Relaxed structures from a DFT study of B on C's site next to a vacancy of C in SiC (P63mc); 4H polytype, on the C site with 4 Si at 1.89 Å

They can include metastable forms, forms that only their symmetry keeps from distorting, and reference structures, such as a clean host or a free molecule. Many lattices were held, and may come from another functional. Learned potentials proposed many of the starting structures, and made any amorphous part.

A supercell with the defect (1 B, 78 C and 80 Si atoms, charge -1), relaxed in r2SCAN:
159
Lattice="-6.1558 10.6622 0 7.6948 -2.6655 -10.0772 -12.3116 -5.3311 0" pbc="T T T"
Si -3.082 -5.348 -10.072
Si 0.002 -5.331 -10.075
Si -3.066 0.01 -10.075
Si 6.16 -0.019 -10.071
Si -4.608 2.671 -10.073
Si -1.517 2.692 -10.07
Si 4.641 -2.687 -10.047
Si 0.209 5.233 -10.015
Si -3.053 5.33 -10.048
C -3.102 -5.351 -8.184
C -6.174 -5.323 -8.183
C -7.68 -2.677 -8.194
C -4.614 -2.66 -8.187
C -1.561 -2.662 -8.19
C 1.487 -2.642 -8.19
C 4.531 -2.646 -8.169
C -9.155 -0.028 -8.225
C -6.133 -0.001 -8.189
C -3.061 0.036 -8.187
C -0.014 0.024 -8.195
C 3.071 0.002 -8.191
B -10.877 2.516 -8.178
C 1.557 2.633 -8.223
C -7.68 2.658 -8.19
C -4.609 2.678 -8.185
C -1.497 2.787 -8.178
C -6.182 5.335 -8.186
C -3.139 5.365 -8.172
Si 1.542 4.466 -7.795
Si -4.666 -6.277 -7.551
Si -6.153 -3.559 -7.556
Si -3.093 -3.569 -7.559
Si -0.03 -3.549 -7.56
Si -7.669 -0.908 -7.567
Si -4.601 -0.876 -7.556
Si -1.543 -0.878 -7.562
Si 1.521 -0.868 -7.563
Si -9.229 1.741 -7.563
Si -6.149 1.778 -7.56
Si -3.051 1.833 -7.554
Si 0 1.814 -7.571
Si 3.087 1.778 -7.568
Si -7.718 4.43 -7.561
Si -4.643 4.451 -7.552
Si -3.146 7.139 -7.554
Si 4.605 -0.884 -7.548
Si -1.546 4.647 -7.473
Si -0.209 6.99 -7.462
C -10.829 -0.849 -5.78
C -7.707 -6.208 -5.653
C -3.085 -3.556 -5.663
C -9.242 -3.538 -5.674
C -6.156 -3.55 -5.654
C -7.7 -0.891 -5.672
C -4.618 -0.888 -5.66
C -1.543 -0.887 -5.667
C 1.53 -0.878 -5.669
C -9.227 1.77 -5.653
C -6.157 1.776 -5.663
C -3.078 1.778 -5.659
C -0.012 1.789 -5.679
C -7.708 4.439 -5.663
C -4.632 4.442 -5.659
C -6.168 7.108 -5.666
C -3.1 7.115 -5.66
C -12.364 1.786 -5.586
C -10.787 4.449 -5.644
C -1.576 4.449 -5.604
Si -9.258 0.002 -5.082
Si -10.784 2.663 -5.052
Si 1.52 2.699 -5.091
Si -6.158 -5.329 -5.029
Si -7.697 -2.661 -5.04
Si -4.613 -2.663 -5.027
Si -1.548 -2.666 -5.044
Si -6.162 0 -5.041
Si -3.079 -0.005 -5.033
Si -0.006 0.013 -5.05
Si 3.069 0.015 -5.043
Si -7.702 2.66 -5.039
Si -4.619 2.664 -5.039
Si -1.548 2.672 -5.033
Si -9.248 5.327 -5.04
Si -6.168 5.328 -5.044
Si -3.103 5.339 -5.019
Si -0.025 5.34 -5.027
Si -4.628 8.003 -5.046
Si -1.566 8.01 -5.012
C -9.235 -5.324 -3.158
C -10.776 -2.65 -3.184
C -9.246 -0.01 -3.174
C -6.157 -0.004 -3.151
C -0.002 0.004 -3.168
C -4.61 2.653 -3.152
C -9.234 5.331 -3.151
C -6.149 5.321 -3.158
C -7.685 7.987 -3.159
C -4.606 7.993 -3.169
C -7.692 -2.664 -3.149
C -4.601 -2.662 -3.126
C -12.308 -0.006 -3.138
C -3.075 -0.02 -3.137
C -13.858 2.672 -3.132
C -10.77 2.665 -3.148
C -7.695 2.664 -3.15
C -1.537 2.661 -3.149
C -12.312 5.335 -3.139
C -3.081 5.331 -3.139
Si -6.139 8.879 -2.552
Si -10.774 -4.434 -2.536
Si -7.694 -4.441 -2.515
Si -12.31 -1.781 -2.517
Si -9.238 -1.777 -2.528
Si -6.149 -1.779 -2.511
Si -3.04 -1.798 -2.472
Si -13.849 0.889 -2.516
Si -10.772 0.889 -2.521
Si -7.703 0.882 -2.532
Si -4.612 0.874 -2.513
Si -1.542 0.885 -2.519
Si -6.149 3.54 -2.527
Si -3.074 3.548 -2.517
Si -15.387 3.562 -2.52
Si -12.307 3.554 -2.516
Si -9.233 3.557 -2.517
Si -10.768 6.22 -2.509
Si -7.685 6.208 -2.532
Si -4.614 6.218 -2.523
C -7.661 6.174 -0.656
C -6.087 8.869 -0.699
C -10.767 -4.442 -0.648
C -12.309 -1.784 -0.621
C -9.235 -1.779 -0.628
C -6.139 -1.779 -0.617
C -13.841 0.886 -0.623
C -10.769 0.893 -0.623
C -7.701 0.885 -0.633
C -4.605 0.86 -0.62
C -1.545 0.881 -0.644
C -6.138 3.52 -0.639
C -3.07 3.542 -0.625
C -15.357 3.56 -0.636
C -12.297 3.558 -0.621
C -9.225 3.569 -0.616
C -13.843 6.222 -0.622
C -10.76 6.225 -0.615
C -4.6 6.209 -0.634
C -9.142 8.834 -0.524
Si -15.378 -0.011 -0.003
Si -12.306 -0.004 0.001
Si -9.238 -0.003 -0.001
Si -6.161 -0.001 -0.001
Si -4.603 2.643 -0.001
Si -16.882 2.668 -0.026
Si -13.833 2.667 -0.001
Si -7.693 2.665 -0.007
Si -15.39 5.334 0
Si -6.132 5.29 -0.028
Si -6.16 10.631 -0.022
